Relaxed point defects in GeSi2Te4SeS (I212121)

Each is one defect in a periodic cell, named by the atoms that it adds and removes. Nearby atoms may have rearranged, and its site needn't be the most stable one. Unless it was free, the lattice is the bulk crystal's, which may come from another functional.

One S vacancy (Ge8S7Se8Si16Te32, charge +2), relaxed in r2SCAN+rVV10:
71
Lattice="0 12.0084 0 11.8277 6.0042 0 2.9569 -3.0021 -15.1691" pbc="T T T"
S 10.268 6.288 -15.151
S 7.338 8.697 -15.159
S 13.091 8.828 -15.128
Si 9.02 1.505 -14.126
Si 2.995 7.495 -14.109
Si 8.792 7.496 -14.091
Si 14.15 7.747 -13.681
Te 7.313 0.084 -12.959
Te 4.377 2.817 -12.888
Te 13.058 5.73 -12.927
Te 7.29 5.927 -12.853
Te 4.516 9.085 -12.89
Te 10.508 2.955 -12.754
Te 10.316 9.022 -12.827
Te 13.262 12.013 -12.826
Ge 2.964 -1.542 -11.356
Ge 2.987 4.543 -11.385
Ge 8.883 4.483 -11.428
Ge 8.768 10.552 -11.438
Te 7.343 2.924 -10.052
Te 10.398 6.078 -10.058
Te 4.46 0.074 -10.011
Te 4.494 6.115 -10.024
Te 7.36 8.931 -10.014
Te 13.308 8.948 -10.025
Te 10.312 12.091 -10.033
Te 13.298 14.892 -9.967
Si 11.776 10.5 -8.759
Si 5.941 4.52 -8.725
Si 11.813 4.489 -8.723
Si 5.897 10.479 -8.704
Se 4.577 3.03 -7.599
Se 7.305 5.993 -7.574
Se 13.179 5.985 -7.608
Se 10.484 8.981 -7.591
Se 7.248 12.008 -7.604
Se 13.122 12.011 -7.624
Se 10.439 15.03 -7.578
Se 4.598 8.971 -7.52
Si 5.903 1.502 -6.467
Si 11.866 7.505 -6.457
Si 11.782 13.507 -6.461
Si 5.979 7.482 -6.399
Te 1.471 3.118 -5.159
Te 1.406 9.089 -5.161
Te 4.438 11.919 -5.193
Te 7.337 3.079 -5.137
Te 4.452 5.921 -5.133
Te 10.432 5.947 -5.13
Te 7.427 9.083 -5.125
Te 10.383 11.915 -5.131
Ge 2.937 1.479 -3.796
Ge 2.934 7.54 -3.793
Ge 8.849 13.489 -3.759
Ge 8.99 7.555 -3.724
Te 4.477 9.018 -2.355
Te 7.239 11.971 -2.411
Te 1.389 0.086 -2.265
Te 1.554 5.837 -2.281
Te 7.44 6.031 -2.332
Te 10.454 14.927 -2.342
Te 4.67 2.716 -2.207
Te 10.439 9.102 -2.212
Si 3.623 4.771 -1.502
Si 8.958 4.483 -1.087
Si 2.922 10.504 -1.066
Si 8.73 10.517 -1.042
S 10.408 5.686 -0.023
S 4.671 5.835 -0.037
S 1.481 9.274 -0.005
S 7.476 15.289 -0.029

One S vacancy (Ge8S7Se8Si16Te32, charge -2), loosely relaxed in r2SCAN+rVV10:
71
Lattice="0 12.0084 0 11.8277 6.0042 0 2.9569 -3.0021 -15.1691" pbc="T T T"
S 10.444 12.313 -15.123
S 12.948 8.858 -14.989
Si 14.578 7.42 -14.537
Si 8.941 1.567 -14.155
Si 2.982 7.517 -14.117
Si 8.835 7.505 -14.108
Te 7.144 0.046 -13.188
Te 4.4 2.824 -13.063
Te 7.303 5.929 -12.89
Te 4.492 9.111 -12.906
Te 13.098 6.068 -12.809
Te 10.3 9.027 -12.767
Te 13.281 12.037 -12.818
Te 10.488 2.933 -12.74
Ge 2.87 -1.426 -11.504
Ge 3.03 4.392 -11.548
Ge 8.7 10.657 -11.507
Ge 8.885 4.494 -11.436
Te 4.448 0.069 -10.072
Te 4.445 6.026 -10.085
Te 13.295 8.923 -10.074
Te 7.359 2.926 -10.05
Te 10.323 6.055 -9.95
Te 7.359 8.985 -10.022
Te 10.372 12.066 -10.037
Te 13.337 14.966 -9.992
Si 11.85 10.495 -8.767
Si 5.898 4.501 -8.748
Si 11.844 4.495 -8.699
Si 5.844 10.485 -8.733
Se 4.553 3.008 -7.603
Se 7.226 6.011 -7.592
Se 13.211 5.983 -7.575
Se 4.519 8.991 -7.555
Se 10.532 8.997 -7.585
Se 7.213 11.993 -7.612
Se 13.195 11.998 -7.609
Se 10.511 15.011 -7.539
Si 5.898 1.503 -6.465
Si 5.879 7.495 -6.409
Si 11.895 7.515 -6.431
Si 11.851 13.472 -6.429
Te 7.419 3.06 -5.216
Te 7.396 9.06 -5.169
Te 4.414 11.954 -5.195
Te 1.486 3.089 -5.109
Te 4.476 5.909 -5.075
Te 10.417 5.998 -5.114
Te 1.469 8.966 -5.053
Te 10.383 11.907 -5.128
Ge 3.054 1.563 -3.686
Ge 9.006 7.629 -3.661
Ge 8.859 13.494 -3.747
Ge 2.862 7.321 -3.563
Te 4.684 3.04 -2.411
Te 4.453 9.009 -2.362
Te 7.245 11.972 -2.422
Te 1.436 0.114 -2.26
Te 7.417 6.06 -2.341
Te 10.436 14.968 -2.324
Te 10.549 9.075 -2.074
Te 1.497 5.742 -1.993
Si 8.905 4.502 -1.06
Si 2.945 10.515 -1.063
Si 8.798 10.594 -1.025
Si 3.226 4.318 -0.647
S 4.806 5.813 -0.23
S 10.385 5.702 -0.015
S 1.482 9.305 -0.008
S 7.319 9.325 -0.034
S 4.411 11.706 -0.003

One S vacancy (Ge8S7Se8Si16Te32, charge +1, atomic moments summing to 0.5 μB), loosely relaxed in r2SCAN+rVV10:
71
Lattice="0 12.0084 0 11.8277 6.0042 0 2.9569 -3.0021 -15.1691" pbc="T T T"
S 10.268 6.269 -15.164
S 7.33 8.663 -15.158
S 7.654 2.841 -15.124
S 13.093 8.809 -15.135
Si 9.022 1.537 -14.121
Si 2.997 7.493 -14.122
Si 8.794 7.473 -14.101
Si 14.146 7.736 -13.681
Te 7.339 0.072 -12.963
Te 13.063 5.699 -12.953
Te 4.38 2.8 -12.891
Te 4.52 9.074 -12.892
Te 7.296 5.92 -12.845
Te 10.317 9.008 -12.84
Te 13.272 12.003 -12.835
Te 10.532 2.922 -12.684
Ge 2.972 -1.544 -11.36
Ge 2.994 4.531 -11.388
Ge 8.895 4.475 -11.425
Ge 8.761 10.532 -11.445
Te 7.318 2.93 -10.065
Te 4.457 0.078 -10.008
Te 4.477 6.11 -10.009
Te 10.394 6.079 -10.048
Te 7.347 8.927 -10.003
Te 13.315 8.939 -10.026
Te 10.317 12.063 -10.041
Te 13.317 14.9 -9.95
Si 11.775 10.485 -8.754
Si 5.931 4.519 -8.713
Si 11.815 4.495 -8.719
Si 5.892 10.484 -8.694
Se 4.571 3.024 -7.597
Se 7.291 5.989 -7.559
Se 13.188 5.988 -7.605
Se 10.497 8.962 -7.582
Se 7.241 12.016 -7.606
Se 13.1 12.01 -7.621
Se 10.417 15.028 -7.619
Se 4.592 8.978 -7.508
Si 11.751 13.515 -6.471
Si 5.899 1.503 -6.449
Si 5.956 7.474 -6.383
Si 11.891 7.506 -6.434
Te 1.379 9.124 -5.235
Te 4.413 11.941 -5.191
Te 1.462 3.126 -5.114
Te 7.337 3.082 -5.138
Te 4.393 5.939 -5.145
Te 10.433 5.945 -5.13
Te 7.409 9.076 -5.113
Te 10.354 11.917 -5.144
Ge 2.821 7.547 -3.801
Ge 8.832 13.491 -3.753
Ge 2.983 1.531 -3.733
Ge 8.982 7.544 -3.722
Te 4.461 8.998 -2.403
Te 7.22 11.993 -2.379
Te 1.391 0.024 -2.333
Te 7.429 6.028 -2.327
Te 10.452 14.916 -2.331
Te 1.623 5.854 -2.238
Te 10.438 9.097 -2.225
Te 4.533 2.657 -1.966
Si 4.017 5.102 -1.884
Si 8.949 4.471 -1.083
Si 2.925 10.48 -1.094
Si 8.722 10.508 -1.06
S 10.404 5.679 -0.025
S 1.481 9.269 -0.006
S 7.487 15.293 0

One S vacancy (Ge8S7Se8Si16Te32, charge -1, atomic moments summing to 0.6 μB), relaxed in r2SCAN+rVV10:
71
Lattice="0 12.0084 0 11.8277 6.0042 0 2.9569 -3.0021 -15.1691" pbc="T T T"
S 13.127 8.736 -15.068
S 10.425 12.3 -15.131
Si 2.913 1.367 -14.361
Si 8.943 1.545 -14.129
Si 2.977 7.531 -14.112
Si 8.842 7.491 -14.128
Te 4.444 2.885 -13.001
Te 7.292 0.05 -12.94
Te 7.299 5.961 -12.879
Te 10.378 9.01 -12.851
Te 4.502 9.111 -12.897
Te 10.485 2.99 -12.787
Te 13.164 6.062 -12.798
Te 13.282 12.037 -12.808
Ge 2.904 -1.456 -11.45
Ge 3.027 4.446 -11.483
Ge 8.8 10.524 -11.471
Ge 8.872 4.489 -11.444
Te 10.335 12.061 -10.052
Te 4.444 0.074 -10.03
Te 7.356 2.935 -10.034
Te 4.429 6.064 -10.012
Te 10.328 6.066 -9.994
Te 7.362 8.935 -10.019
Te 13.296 8.948 -10.043
Te 13.331 14.945 -9.978
Si 11.814 10.502 -8.756
Si 5.925 4.522 -8.731
Si 11.824 4.497 -8.731
Si 5.882 10.497 -8.731
Se 4.586 3.014 -7.593
Se 7.261 6.011 -7.563
Se 13.182 5.991 -7.603
Se 4.562 9.004 -7.551
Se 10.499 8.989 -7.595
Se 7.246 11.988 -7.599
Se 13.143 12.019 -7.615
Se 10.465 15.013 -7.601
Si 5.915 1.493 -6.458
Si 5.902 7.495 -6.407
Si 11.867 7.511 -6.444
Si 11.809 13.516 -6.449
Te 7.407 3.051 -5.178
Te 4.429 11.938 -5.196
Te 1.484 3.08 -5.141
Te 4.451 5.92 -5.113
Te 10.413 5.944 -5.137
Te 1.472 9.032 -5.14
Te 7.391 9.066 -5.139
Te 10.399 11.927 -5.125
Ge 3.028 1.542 -3.717
Ge 2.878 7.411 -3.669
Ge 8.93 7.526 -3.715
Ge 8.876 13.491 -3.723
Te 4.593 3.056 -2.369
Te 4.449 9.026 -2.379
Te 1.42 0.128 -2.26
Te 7.362 6.007 -2.329
Te 10.449 9.075 -2.285
Te 7.262 12.019 -2.346
Te 10.447 14.979 -2.315
Te 1.475 5.865 -2.136
Si 2.936 10.53 -1.068
Si 8.906 4.49 -1.05
Si 8.814 10.547 -1.043
Si 3.02 4.347 -0.759
S 4.647 5.736 -0.116
S 10.371 5.715 -0.012
S 1.476 9.322 -0.008
S 7.342 9.297 -0.029
S 4.418 11.711 -0.003

One Se vacancy (Ge8S8Se7Si16Te32, charge +2), loosely relaxed in r2SCAN+rVV10:
71
Lattice="0 12.0084 0 11.8277 6.0042 0 2.9569 -3.0021 -15.1691" pbc="T T T"
S 13.279 8.717 -15.164
S 4.438 6.304 -15.137
Si 2.93 1.507 -14.116
Si 8.878 1.504 -14.136
Si 2.948 7.523 -14.12
Si 8.872 7.511 -14.132
Te 7.315 -0.033 -12.912
Te 10.445 3 -12.874
Te 13.192 5.996 -12.877
Te 4.538 9.04 -12.91
Te 4.502 2.994 -12.833
Te 7.31 6.069 -12.806
Te 10.44 8.974 -12.828
Te 13.23 12.047 -12.819
Ge 2.951 -1.503 -11.506
Ge 8.897 4.518 -11.483
Ge 8.887 10.511 -11.485
Ge 2.962 4.541 -11.418
Te 7.415 2.91 -10.096
Te 4.232 0.27 -10.002
Te 4.494 6.08 -9.962
Te 10.391 6.054 -10.035
Te 13.266 8.97 -10.032
Te 7.19 9.071 -9.99
Te 10.331 12.081 -10.039
Te 13.441 14.963 -9.926
Si 6.119 11.096 -9.112
Si 5.946 4.423 -8.775
Si 11.853 4.495 -8.722
Si 11.777 10.501 -8.73
Se 4.587 2.994 -7.584
Se 7.349 5.92 -7.636
Se 13.159 6.014 -7.559
Se 10.425 9.003 -7.586
Se 13.144 12.001 -7.627
Se 10.493 15.016 -7.592
Se 7.344 12.08 -7.534
Si 11.792 7.51 -6.453
Si 11.839 13.517 -6.456
Si 5.951 1.574 -6.388
Si 6.126 6.916 -6.058
Te 4.208 5.756 -5.194
Te 7.184 8.953 -5.186
Te 1.581 9.054 -5.232
Te 4.512 11.923 -5.196
Te 1.444 3.033 -5.138
Te 7.409 3.101 -5.067
Te 10.343 5.939 -5.141
Te 10.385 11.953 -5.146
Ge 2.975 1.462 -3.75
Ge 2.933 7.513 -3.661
Ge 8.888 7.505 -3.699
Ge 8.895 13.492 -3.691
Te 10.433 9.056 -2.362
Te 7.299 11.969 -2.354
Te 4.504 3.03 -2.348
Te 1.358 6.029 -2.272
Te 7.319 6.033 -2.283
Te 4.533 8.975 -2.269
Te 1.412 11.998 -2.327
Te 10.45 14.997 -2.295
Si 8.878 4.489 -1.051
Si 8.856 10.505 -1.051
Si 2.932 4.507 -1.047
Si 2.949 10.492 -1.043
S 1.454 3.303 0
S 4.427 5.704 -0.006
S 10.349 5.713 -0.022
S 7.389 9.293 -0.003
S 4.447 11.71 -0.033
S 7.396 15.298 -0.008

One Se vacancy (Ge8S8Se7Si16Te32, charge -2), relaxed in r2SCAN+rVV10:
71
Lattice="0 12.0084 0 11.8277 6.0042 0 2.9569 -3.0021 -15.1691" pbc="T T T"
S 10.391 12.304 -15.156
S 13.348 2.68 -15.123
S 7.424 2.782 -15.12
S 4.481 6.305 -15.134
Si 2.948 1.512 -14.154
Si 8.875 1.488 -14.109
Si 3.019 7.494 -14.068
Si 8.906 7.555 -14.133
Te 7.379 -0.021 -12.867
Te 4.494 3.017 -12.899
Te 10.443 3.049 -12.897
Te 13.226 6.015 -12.88
Te 10.367 9.091 -12.876
Te 7.301 6.131 -12.83
Te 4.544 9.078 -12.842
Te 13.263 12.032 -12.789
Ge 8.866 4.559 -11.528
Ge 2.979 -1.432 -11.414
Ge 2.929 4.416 -11.403
Ge 8.523 10.144 -11.23
Te 4.548 0.209 -10.181
Te 10.325 11.92 -10.215
Te 7.433 2.923 -10.148
Te 10.4 6.075 -10.107
Te 4.461 5.995 -10.031
Te 13.304 8.873 -9.942
Te 13.433 14.984 -9.91
Si 6.003 4.443 -8.76
Si 11.79 4.498 -8.757
Te 6.142 8.691 -8.794
Si 11.753 10.499 -8.797
Si 5.539 11.031 -8.167
Se 7.466 12.284 -7.84
Se 4.662 2.989 -7.577
Se 13.098 6.021 -7.615
Se 10.429 9.012 -7.597
Se 13.132 11.977 -7.642
Se 10.446 14.986 -7.636
Se 7.472 5.696 -7.508
Si 6.185 7.407 -6.591
Si 6.068 1.48 -6.503
Si 11.832 13.509 -6.512
Si 11.81 7.556 -6.429
Te 4.48 11.592 -5.869
Te 4.496 6.004 -5.332
Te 1.516 9.087 -5.273
Te 10.396 11.951 -5.172
Te 1.517 2.987 -5.104
Te 10.381 5.938 -5.134
Te 7.395 9.045 -5.103
Te 7.271 3.028 -4.954
Ge 3.204 1.315 -3.82
Ge 3.03 7.548 -3.823
Ge 8.901 7.486 -3.692
Ge 8.933 13.502 -3.705
Te 4.521 9.11 -2.403
Te 1.416 0.097 -2.276
Te 4.473 3.129 -2.337
Te 7.348 5.997 -2.276
Te 1.463 6.114 -2.341
Te 10.452 9.028 -2.321
Te 7.338 12.019 -2.337
Te 10.481 15.024 -2.306
Si 2.923 10.548 -1.084
Si 8.849 10.483 -1.055
Si 8.91 4.488 -1.015
Si 2.996 4.595 -1.033
S 1.472 3.368 -0.062
S 4.451 11.716 -0.056
S 7.364 9.285 -0.043
S 10.319 11.713 -0.022

One Se vacancy (Ge8S8Se7Si16Te32, charge +1, atomic moments summing to 0.5 μB), relaxed in r2SCAN+rVV10:
71
Lattice="0 12.0084 0 11.8277 6.0042 0 2.9569 -3.0021 -15.1691" pbc="T T T"
S 7.388 2.678 -15.154
S 10.343 6.292 -15.156
S 13.272 8.71 -15.152
S 4.457 6.295 -15.144
Si 2.922 1.49 -14.128
Si 8.89 1.483 -14.127
Si 2.968 7.513 -14.13
Si 8.861 7.5 -14.122
Te 7.321 -0.052 -12.902
Te 10.438 2.991 -12.859
Te 13.198 5.979 -12.866
Te 4.549 9.025 -12.89
Te 13.245 12.028 -12.851
Te 4.481 2.965 -12.814
Te 7.321 6.026 -12.807
Te 10.414 8.951 -12.785
Ge 2.956 -1.522 -11.486
Ge 2.952 4.531 -11.413
Ge 8.896 4.498 -11.444
Ge 8.855 10.489 -11.433
Te 7.384 2.902 -10.081
Te 4.264 0.273 -10.041
Te 10.409 6.041 -10.023
Te 4.481 6.076 -9.994
Te 13.27 8.945 -10.033
Te 10.316 12.071 -10.009
Te 7.196 9.033 -9.936
Te 13.467 14.943 -9.891
Si 6.082 11.03 -9.044
Si 5.959 4.472 -8.757
Si 11.867 4.485 -8.707
Si 11.796 10.497 -8.727
Se 4.579 3.008 -7.607
Se 7.31 5.894 -7.572
Se 10.452 9 -7.59
Se 13.157 11.984 -7.603
Se 10.51 15.001 -7.588
Se 13.156 6.017 -7.546
Se 7.333 12.103 -7.545
Si 5.818 7.307 -6.497
Si 5.926 1.594 -6.4
Si 11.799 7.518 -6.419
Si 11.855 13.51 -6.439
Te 7.243 8.98 -5.265
Te 1.472 3.077 -5.154
Te 1.606 9.04 -5.233
Te 4.515 11.941 -5.17
Te 7.4 3.122 -5.091
Te 4.444 5.772 -5.059
Te 10.34 5.943 -5.132
Te 10.392 11.949 -5.135
Ge 2.947 1.466 -3.753
Ge 8.809 7.533 -3.767
Ge 2.996 7.46 -3.72
Ge 8.88 13.503 -3.709
Te 10.385 9.034 -2.364
Te 4.489 2.973 -2.309
Te 1.395 6.036 -2.272
Te 7.317 6.03 -2.287
Te 4.536 8.995 -2.316
Te 1.4 11.982 -2.328
Te 7.3 12.018 -2.311
Te 10.438 15.015 -2.319
Si 8.886 4.515 -1.057
Si 2.964 10.488 -1.06
Si 8.846 10.506 -1.052
Si 2.937 4.491 -1.046
S 1.451 3.292 -0.002
S 10.373 5.718 -0.016
S 4.44 11.705 -0.015
S 7.417 15.301 -0.009

One Te vacancy (Ge8S8Se8Si16Te31, charge +2), loosely relaxed in r2SCAN+rVV10:
71
Lattice="0 12.0084 0 11.8277 6.0042 0 2.9569 -3.0021 -15.1691" pbc="T T T"
S 13.31 2.658 -15.162
S 7.368 8.735 -15.162
S 7.384 2.704 -15.132
S 10.345 12.271 -15.136
Si 14.285 6.696 -14.971
S 4.559 0.483 -14.797
Si 8.862 1.487 -14.092
Si 2.995 7.492 -14.145
Si 8.833 7.517 -14.125
Te 13.334 11.77 -12.987
Te 10.455 2.968 -12.859
Te 7.325 5.946 -12.901
Te 13.15 5.947 -12.865
Te 7.323 0.006 -12.801
Te 4.525 8.961 -12.842
Te 10.42 8.959 -12.821
Ge 2.93 -1.563 -11.467
Ge 8.909 4.498 -11.466
Ge 8.887 10.504 -11.421
Ge 2.824 4.87 -11.078
Te 4.406 0.055 -10.08
Te 7.343 2.954 -10.088
Te 10.432 6.056 -10.064
Te 4.673 6.187 -10.073
Te 7.398 8.963 -9.982
Te 13.392 8.975 -9.964
Te 10.409 12.073 -10.032
Te 13.343 14.901 -9.962
Si 5.99 4.503 -8.668
Si 11.844 4.477 -8.722
Si 5.901 10.537 -8.729
Si 11.802 10.507 -8.67
Se 4.573 3.05 -7.587
Se 7.338 6.038 -7.581
Se 13.191 6.007 -7.602
Se 10.469 8.969 -7.593
Se 7.258 12.038 -7.615
Se 10.477 15.017 -7.579
Se 4.617 9.022 -7.515
Se 13.169 11.988 -7.532
Si 5.918 1.529 -6.46
Si 5.993 7.524 -6.402
Si 11.839 7.486 -6.443
Si 11.827 13.522 -6.426
Te 7.361 3.121 -5.169
Te 4.437 11.966 -5.196
Te 10.316 11.964 -5.176
Te 1.435 3.068 -5.127
Te 4.509 5.949 -5.141
Te 10.435 5.863 -5.129
Te 1.466 9.067 -5.124
Te 7.491 9.062 -5.066
Ge 8.843 13.556 -3.764
Ge 2.97 1.514 -3.73
Ge 8.938 7.371 -3.695
Ge 2.977 7.494 -3.732
Te 7.188 12.122 -2.387
Te 1.392 0.059 -2.29
Te 4.504 3.037 -2.314
Te 1.395 6.035 -2.283
Te 4.508 9.038 -2.338
Te 10.423 9.194 -2.317
Te 10.422 14.971 -2.289
Te 7.33 6.033 -2.231
Si 2.95 10.528 -1.061
Si 8.7 10.665 -1.109
Si 2.949 4.524 -1.033
Si 8.855 4.451 -1.03
S 7.351 9.352 -0.068
S 1.501 9.282 -0.014
S 10.335 11.608 -0.038

One Te vacancy (Ge8S8Se8Si16Te31, charge -2), relaxed in r2SCAN+rVV10:
71
Lattice="0 12.0084 0 11.8277 6.0042 0 2.9569 -3.0021 -15.1691" pbc="T T T"
S 4.42 0.317 -15.164
S 7.402 2.7 -15.157
S 13.312 2.723 -15.141
S 4.42 6.34 -15.135
S 10.351 12.325 -15.129
Si 2.85 1.479 -14.127
Si 8.85 1.499 -14.067
Si 8.872 7.499 -14.114
Si 2.989 7.579 -14.026
Te 13.229 5.883 -13
Te 7.309 -0.073 -12.862
Te 7.313 5.999 -12.852
Te 13.249 11.971 -12.896
Te 4.463 2.89 -12.799
Te 10.414 2.998 -12.799
Te 10.43 8.964 -12.821
Te 4.494 9.023 -12.688
Ge 2.969 4.5 -11.444
Ge 8.858 4.522 -11.393
Ge 8.833 10.423 -11.387
Ge 3.322 -0.963 -11.205
Te 10.356 12.068 -10.052
Te 13.481 15.175 -10.11
Te 7.37 2.888 -10.028
Te 4.465 6.076 -10.043
Te 10.318 6.098 -9.954
Te 13.304 8.925 -10.035
Te 7.365 8.955 -9.884
Si 5.583 10.631 -8.966
Si 5.872 4.45 -8.756
Si 11.895 4.51 -8.79
Si 11.83 10.507 -8.766
Se 4.542 2.929 -7.636
Se 7.218 5.898 -7.56
Se 13.208 6.024 -7.601
Se 4.569 8.892 -7.622
Se 10.515 9.012 -7.576
Se 7.15 11.937 -7.635
Se 13.18 12.008 -7.633
Se 10.541 15.019 -7.64
Si 5.936 1.468 -6.494
Si 5.883 7.453 -6.459
Si 11.847 13.51 -6.483
Si 11.868 7.51 -6.446
Te 7.38 3.07 -5.181
Te 10.395 5.928 -5.168
Te 7.375 9.041 -5.203
Te 1.475 9.066 -5.165
Te 4.468 11.93 -5.157
Te 10.378 11.946 -5.175
Te 1.469 3.084 -5.123
Te 4.483 5.88 -5.074
Ge 8.868 7.494 -3.767
Ge 8.873 13.518 -3.758
Ge 2.977 1.49 -3.736
Ge 2.963 7.492 -3.744
Te 7.318 12.003 -2.356
Te 4.506 2.997 -2.291
Te 1.413 6.031 -2.286
Te 7.34 5.99 -2.314
Te 4.49 9.012 -2.312
Te 10.407 8.995 -2.336
Te 1.417 12.026 -2.294
Te 10.416 15.008 -2.304
Si 8.861 10.509 -1.066
Si 2.947 4.502 -1.025
Si 8.89 4.514 -1.009
Si 2.952 10.515 -1.015
S 10.349 11.743 -0.098
S 7.367 9.306 -0.038
S 4.453 11.715 -0.004

One Te vacancy (Ge8S8Se8Si16Te31, charge -1, atomic moments summing to 0.6 μB), loosely relaxed in r2SCAN+rVV10:
71
Lattice="0 12.0084 0 11.8277 6.0042 0 2.9569 -3.0021 -15.1691" pbc="T T T"
S 4.458 0.294 -15.159
S 13.309 2.741 -15.148
S 4.414 6.348 -15.145
S 10.392 6.283 -15.14
S 10.349 12.338 -15.15
Si 2.973 1.485 -14.072
Si 8.858 1.51 -14.08
Si 8.895 7.489 -14.109
Si 2.964 7.569 -14.045
Te 7.309 -0.064 -12.87
Te 7.328 5.992 -12.861
Te 13.223 11.99 -12.889
Te 4.54 3.006 -12.837
Te 10.417 3.006 -12.809
Te 10.444 8.97 -12.817
Te 13.439 5.957 -12.708
Te 4.543 8.961 -12.702
Ge 2.954 4.501 -11.461
Ge 8.863 4.52 -11.394
Ge 8.86 10.464 -11.414
Ge 3.445 -1.235 -11.024
Te 13.274 8.937 -10.056
Te 13.421 15.076 -10.082
Te 7.383 2.901 -10.007
Te 4.442 6.065 -10.041
Te 10.349 6.103 -9.987
Te 7.358 8.927 -9.974
Te 10.324 12.089 -10.009
Si 5.568 10.475 -9.015
Si 5.868 4.464 -8.756
Si 11.883 4.51 -8.776
Si 11.833 10.525 -8.759
Se 6.994 11.967 -7.833
Se 4.488 2.994 -7.629
Se 7.202 5.96 -7.589
Se 13.204 6.012 -7.601
Se 4.482 8.91 -7.631
Se 10.516 9.017 -7.586
Se 13.173 12.016 -7.61
Se 10.531 15.024 -7.627
Si 5.836 1.462 -6.539
Si 5.875 7.496 -6.468
Si 11.86 7.51 -6.453
Si 11.831 13.51 -6.462
Te 7.344 3.015 -5.237
Te 10.378 5.938 -5.174
Te 7.36 9.091 -5.218
Te 4.45 11.91 -5.152
Te 10.337 11.933 -5.196
Te 1.473 3.078 -5.137
Te 4.465 5.918 -5.112
Te 1.44 9.078 -5.135
Ge 8.858 7.524 -3.786
Ge 8.853 13.507 -3.765
Ge 2.975 1.493 -3.736
Ge 2.951 7.504 -3.736
Te 4.526 3.012 -2.329
Te 1.407 6.026 -2.287
Te 7.337 6.003 -2.343
Te 4.489 9.02 -2.315
Te 10.414 9.006 -2.346
Te 1.417 12.043 -2.283
Te 7.336 12.006 -2.301
Te 10.401 15.021 -2.334
Si 2.959 4.496 -1.047
Si 8.885 4.529 -1.027
Si 2.955 10.522 -1.019
Si 8.892 10.499 -1.028
S 4.443 5.703 0
S 4.48 11.703 -0.011
S 10.382 11.691 0.001

One Si vacancy (Ge8S8Se8Si15Te32, charge -4), loosely relaxed in r2SCAN+rVV10:
71
Lattice="0 12.0084 0 11.8277 6.0042 0 2.9569 -3.0021 -15.1691" pbc="T T T"
S 10.353 6.284 -15.166
S 4.45 0.293 -15.063
S 7.385 2.709 -15.139
S 13.264 8.701 -15.087
Si 2.955 7.505 -14.159
Si 2.939 1.504 -14.077
Si 8.887 1.509 -14.14
Si 8.878 7.492 -14.143
Te 7.365 -0.064 -12.931
Te 10.431 3.036 -12.879
Te 4.467 3.083 -12.887
Te 10.414 8.992 -12.852
Te 13.215 12.036 -12.882
Te 7.336 6.03 -12.822
Te 13.227 5.968 -12.828
Te 4.493 8.962 -12.824
Ge 2.985 -1.497 -11.386
Ge 8.856 4.478 -11.403
Ge 2.963 4.587 -11.402
Ge 8.833 10.447 -11.397
Te 4.489 0.195 -10.193
Te 7.35 2.795 -10.194
Te 13.281 8.952 -10.057
Te 10.356 12.072 -10.048
Te 4.52 6.003 -9.912
Te 10.318 6.052 -9.941
Te 7.302 9.015 -9.9
Te 13.333 14.952 -9.933
Si 6.03 4.372 -8.694
Si 11.826 4.502 -8.663
Si 11.816 10.505 -8.738
Si 5.797 10.641 -8.665
Se 4.556 2.867 -7.698
Se 7.281 12.144 -7.676
Se 13.18 6.014 -7.559
Se 10.496 9.004 -7.585
Se 13.147 11.999 -7.586
Se 7.118 5.789 -7.479
Se 10.478 15.002 -7.546
Se 4.681 9.257 -7.445
Si 5.91 1.502 -6.454
Si 11.844 7.523 -6.388
Si 11.813 13.489 -6.381
Te 4.617 6.021 -5.346
Te 7.263 8.988 -5.324
Te 1.55 3.125 -5.205
Te 10.28 11.881 -5.198
Te 7.31 3.122 -5.11
Te 10.387 6.023 -5.056
Te 1.477 8.965 -5.066
Te 4.49 11.896 -5.124
Ge 3.051 7.208 -3.872
Ge 8.808 7.779 -3.868
Ge 3.023 1.538 -3.763
Ge 8.806 13.484 -3.769
Te 7.367 6.074 -2.428
Te 4.464 8.951 -2.438
Te 4.497 3.043 -2.259
Te 1.454 12.047 -2.33
Te 7.325 11.994 -2.263
Te 10.385 14.987 -2.347
Te 1.37 6.079 -2.173
Te 10.47 8.942 -2.182
Si 8.858 4.566 -1.136
Si 2.985 10.454 -1.128
Si 2.905 4.52 -1.017
Si 8.903 10.481 -1.046
S 10.379 5.714 -0.058
S 1.473 9.308 -0.038
S 4.431 11.672 -0.03
S 7.425 15.354 -0.031
